Relaxed structures from a DFT study of CH3NC adsorbed on Mo(321)

They can include metastable forms and reference structures, such as a clean host or a free molecule. Learned potentials proposed many of the starting structures, and made any amorphous part.

A slab (C2H3Mo66N), relaxed in rev-vdW-DF2 with the first 30 atoms held:
72
Lattice="9.9571 0 0 -1.9914 11.1768 0 0 0 25" pbc="T T F"
Mo 0 0 6
Mo 7.966 1.863 6
Mo 5.974 3.726 6
Mo 3.983 5.588 6
Mo 1.991 7.451 6
Mo 0 9.314 6
Mo 2.987 0.532 6.841
Mo 0.996 2.395 6.841
Mo 8.961 4.258 6.841
Mo 6.97 6.121 6.841
Mo 4.978 7.983 6.841
Mo 2.987 9.846 6.841
Mo 5.974 1.065 7.683
Mo 3.983 2.927 7.683
Mo 1.991 4.79 7.683
Mo 0 6.653 7.683
Mo 7.966 8.516 7.683
Mo 5.974 10.379 7.683
Mo 8.961 1.597 8.525
Mo 6.97 3.46 8.525
Mo 4.978 5.322 8.525
Mo 2.987 7.185 8.525
Mo 0.996 9.048 8.525
Mo -0.996 10.911 8.525
Mo 3.983 0.266 9.366
Mo 1.991 2.129 9.366
Mo 0 3.992 9.366
Mo 7.966 5.854 9.366
Mo 5.974 7.717 9.366
Mo 3.983 9.58 9.366
Mo 6.99 0.788 10.205
Mo 4.974 2.66 10.165
Mo 2.998 4.517 10.218
Mo 1.012 6.386 10.22
Mo -0.972 8.239 10.225
Mo 6.997 10.104 10.221
Mo 0.039 1.32 11.094
Mo 8.009 3.161 11.062
Mo 6.005 5.038 11.058
Mo 4.016 6.896 11.068
Mo 2.028 8.756 11.078
Mo 0.046 10.623 11.082
Mo 3.007 1.859 11.893
Mo 1.047 3.717 11.901
Mo -0.962 5.538 11.927
Mo 7.009 7.424 11.916
Mo 5.021 9.275 11.898
Mo 3.013 11.152 11.905
Mo 5.947 2.403 12.621
Mo 8.02 0.491 12.783
Mo 3.998 4.251 12.765
Mo 2.003 6.119 12.785
Mo 0.02 7.964 12.774
Mo 8.004 9.832 12.787
Mo 1.018 1.098 13.5
Mo 6.92 4.829 13.507
Mo 4.944 6.672 13.489
Mo 2.961 8.518 13.492
Mo 1.04 10.428 13.506
Mo 8.821 2.889 13.604
Mo 1.979 3.417 14.224
Mo -0.056 5.269 14.228
Mo 7.94 7.147 14.227
Mo 5.929 9.026 14.238
Mo 4.061 10.949 14.227
Mo 4.034 1.664 14.318
C 7.042 1.996 14.41
N 6.072 1.612 15.352
C 6.344 1.82 16.781
H 6.36 2.899 17.006
H 7.323 1.39 17.05
H 5.557 1.338 17.378

A slab (C2H3Mo66N), relaxed in rev-vdW-DF2 with the first 30 atoms held:
72
Lattice="9.9571 0 0 -1.9914 11.1768 0 0 0 25" pbc="T T F"
Mo 0 0 6
Mo 7.966 1.863 6
Mo 5.974 3.726 6
Mo 3.983 5.588 6
Mo 1.991 7.451 6
Mo 0 9.314 6
Mo 2.987 0.532 6.841
Mo 0.996 2.395 6.841
Mo 8.961 4.258 6.841
Mo 6.97 6.121 6.841
Mo 4.978 7.983 6.841
Mo 2.987 9.846 6.841
Mo 5.974 1.065 7.683
Mo 3.983 2.927 7.683
Mo 1.991 4.79 7.683
Mo 0 6.653 7.683
Mo 7.966 8.516 7.683
Mo 5.974 10.379 7.683
Mo 8.961 1.597 8.525
Mo 6.97 3.46 8.525
Mo 4.978 5.322 8.525
Mo 2.987 7.185 8.525
Mo 0.996 9.048 8.525
Mo -0.996 10.911 8.525
Mo 3.983 0.266 9.366
Mo 1.991 2.129 9.366
Mo 0 3.992 9.366
Mo 7.966 5.854 9.366
Mo 5.974 7.717 9.366
Mo 3.983 9.58 9.366
Mo 6.991 0.784 10.216
Mo 5 2.655 10.208
Mo 3.01 4.52 10.216
Mo 1.015 6.381 10.217
Mo -0.982 8.242 10.214
Mo 6.992 10.106 10.215
Mo 2.01 8.757 11.009
Mo 0.047 1.305 11.069
Mo 8.005 3.165 11.069
Mo 6.015 5.037 11.07
Mo 4.017 6.902 11.079
Mo 0.042 10.622 11.078
Mo 3.035 1.851 11.902
Mo 1.035 3.702 11.898
Mo -0.96 5.565 11.912
Mo 7.007 7.44 11.91
Mo 5.009 9.31 11.915
Mo 3.007 11.15 11.901
Mo 8 0.506 12.784
Mo 6.003 2.369 12.76
Mo 4.007 4.246 12.773
Mo 2.012 6.104 12.759
Mo 0.031 7.971 12.757
Mo 8.016 9.827 12.775
Mo 0.977 1.108 13.49
Mo 8.931 2.929 13.484
Mo 6.94 4.817 13.487
Mo 4.984 6.638 13.493
Mo 2.974 8.53 13.531
Mo 1.003 10.422 13.47
Mo 4.023 1.592 14.245
Mo 1.966 3.435 14.216
Mo -0.015 5.285 14.212
Mo 7.931 7.189 14.234
Mo 5.965 9.006 14.284
Mo 4.011 11.071 14.35
C 3.851 8.972 15.236
N 4.73 9.704 15.932
C 4.809 9.814 17.39
H 5.561 10.57 17.646
H 5.106 8.845 17.818
H 3.832 10.106 17.803

A slab (C2H3Mo66N), relaxed in rev-vdW-DF2 with the first 30 atoms held:
72
Lattice="9.9571 0 0 -1.9914 11.1768 0 0 0 25" pbc="T T F"
Mo 0 0 6
Mo 7.966 1.863 6
Mo 5.974 3.726 6
Mo 3.983 5.588 6
Mo 1.991 7.451 6
Mo 0 9.314 6
Mo 2.987 0.532 6.841
Mo 0.996 2.395 6.841
Mo 8.961 4.258 6.841
Mo 6.97 6.121 6.841
Mo 4.978 7.983 6.841
Mo 2.987 9.846 6.841
Mo 5.974 1.065 7.683
Mo 3.983 2.927 7.683
Mo 1.991 4.79 7.683
Mo 0 6.653 7.683
Mo 7.966 8.516 7.683
Mo 5.974 10.379 7.683
Mo 8.961 1.597 8.525
Mo 6.97 3.46 8.525
Mo 4.978 5.322 8.525
Mo 2.987 7.185 8.525
Mo 0.996 9.048 8.525
Mo -0.996 10.911 8.525
Mo 3.983 0.266 9.366
Mo 1.991 2.129 9.366
Mo 0 3.992 9.366
Mo 7.966 5.854 9.366
Mo 5.974 7.717 9.366
Mo 3.983 9.58 9.366
Mo 6.965 0.797 10.165
Mo 4.989 2.655 10.218
Mo 3.003 4.523 10.219
Mo 1.019 6.376 10.225
Mo -0.968 8.241 10.221
Mo 6.99 10.102 10.205
Mo 0.044 1.298 11.062
Mo 7.997 3.175 11.058
Mo 6.007 5.033 11.068
Mo 4.019 6.893 11.078
Mo 2.038 8.76 11.082
Mo 0.04 10.634 11.094
Mo 3.038 1.854 11.9
Mo 1.03 3.675 11.927
Mo -0.956 5.561 11.917
Mo 7.012 7.412 11.898
Mo 5.005 9.29 11.905
Mo 3.008 11.173 11.893
Mo 7.938 0.539 12.62
Mo 5.99 2.388 12.765
Mo 3.994 4.256 12.785
Mo 2.012 6.101 12.774
Mo 0.038 7.969 12.787
Mo 8.02 9.805 12.784
Mo 8.911 2.965 13.507
Mo 6.935 4.809 13.489
Mo 4.952 6.655 13.492
Mo 3.032 8.565 13.506
Mo 1.018 10.412 13.5
Mo 0.855 1.026 13.604
Mo 3.97 1.554 14.224
Mo 1.936 3.406 14.228
Mo -0.025 5.284 14.227
Mo 7.92 7.162 14.238
Mo 6.051 9.087 14.227
Mo 4.035 10.979 14.318
C 9.03 0.136 14.412
N 6.07 10.926 15.353
C 6.33 11.133 16.785
H 8.343 1.036 17.009
H 7.303 10.696 17.066
H 5.533 10.656 17.373
